Relaxed point defects in Ca3Au (Pnma)

Each is one defect in a periodic cell, named by the atoms that it adds and removes. Nearby atoms may have rearranged, and its site needn't be the most stable one. Unless it was free, the lattice is the bulk crystal's, which may come from another functional.

One Ca vacancy (Au12Ca35), relaxed in r2SCAN:
47
Lattice="7.7649 0 -6.8315 0 9.9363 -6.8315 0 29.8088 0" pbc="T T T"
Ca 7.508 17.308 -12.711
Ca 7.47 27.313 -12.665
Ca 7.508 37.392 -12.557
Au 6.727 12.45 -10.56
Au 6.859 22.26 -10.615
Au 6.768 32.284 -10.54
Ca 4.145 12.393 -9.337
Ca 4.245 22.338 -9.255
Ca 6.517 9.297 -9.185
Ca 6.464 19.206 -9.159
Ca 6.354 29.169 -9.153
Ca 4.127 32.304 -9.216
Ca 6.306 5.587 -9.08
Ca 6.449 15.532 -9.148
Ca 6.449 25.546 -9.061
Ca 2.513 19.195 -8.035
Ca 2.566 25.47 -7.97
Ca 2.532 29.12 -7.967
Ca 2.507 9.362 -7.902
Ca 2.605 15.463 -7.898
Ca 2.504 35.499 -7.916
Au 4.841 17.408 -7.211
Au 4.815 7.56 -7.127
Au 4.86 27.368 -7.09
Au 3.02 12.531 -6.662
Au 2.939 22.377 -6.555
Au 2.901 32.322 -6.449
Ca 5.265 10.566 -5.771
Ca 5.172 4.347 -5.676
Ca 5.31 14.232 -5.685
Ca 5.198 20.516 -5.741
Ca 5.231 24.212 -5.685
Ca 5.181 30.479 -5.733
Ca 1.391 20.477 -4.596
Ca 1.378 13.972 -4.538
Ca 3.578 17.306 -4.461
Ca 1.368 24.177 -4.529
Ca 1.3 30.462 -4.529
Ca 1.282 34.152 -4.509
Ca 3.524 7.504 -4.39
Ca 3.589 27.356 -4.366
Au 0.967 17.373 -3.098
Au 0.941 27.409 -3.064
Au 0.928 7.166 -2.945
Ca 0.252 2.476 -0.958
Ca 0.279 12.436 -0.97
Ca 0.301 22.348 -1.015

One Au vacancy (Au11Ca36), relaxed in r2SCAN:
47
Lattice="7.7649 0 -6.8315 0 9.9363 -6.8315 0 29.8088 0" pbc="T T T"
Ca 7.473 17.368 -12.685
Ca 7.464 27.31 -12.645
Ca 7.466 37.299 -12.646
Au 6.837 12.432 -10.617
Au 6.803 32.3 -10.536
Ca 4.187 12.402 -9.271
Ca 4.126 32.31 -9.276
Ca 4.254 22.351 -9.237
Ca 6.402 5.61 -9.124
Ca 6.436 9.278 -9.131
Ca 6.445 15.479 -9.139
Ca 6.397 19.061 -9.069
Ca 6.411 29.238 -9.125
Ca 6.397 25.646 -9.048
Ca 2.523 9.299 -7.969
Ca 2.525 15.521 -7.981
Ca 2.566 19.187 -7.962
Ca 2.492 29.176 -7.972
Ca 2.504 35.439 -7.961
Ca 2.554 25.497 -7.95
Au 4.818 7.468 -7.172
Au 4.824 17.278 -7.147
Au 4.811 27.422 -7.139
Au 2.977 12.416 -6.508
Au 2.936 22.367 -6.487
Au 2.905 32.295 -6.524
Ca 5.213 10.517 -5.753
Ca 5.213 4.31 -5.725
Ca 5.215 14.297 -5.747
Ca 5.241 20.549 -5.719
Ca 5.239 24.194 -5.706
Ca 5.205 30.461 -5.715
Ca 1.343 20.495 -4.565
Ca 1.332 30.468 -4.554
Ca 1.322 34.123 -4.562
Ca 1.396 10.599 -4.534
Ca 1.398 14.261 -4.541
Ca 1.346 24.204 -4.545
Ca 3.588 7.428 -4.417
Ca 3.606 17.403 -4.396
Ca 3.586 27.334 -4.39
Au 0.952 7.422 -3.077
Au 0.958 17.341 -3.106
Au 0.941 27.373 -3.082
Ca 0.3 2.502 -0.961
Ca 0.339 12.391 -1.047
Ca 0.28 22.361 -1.042
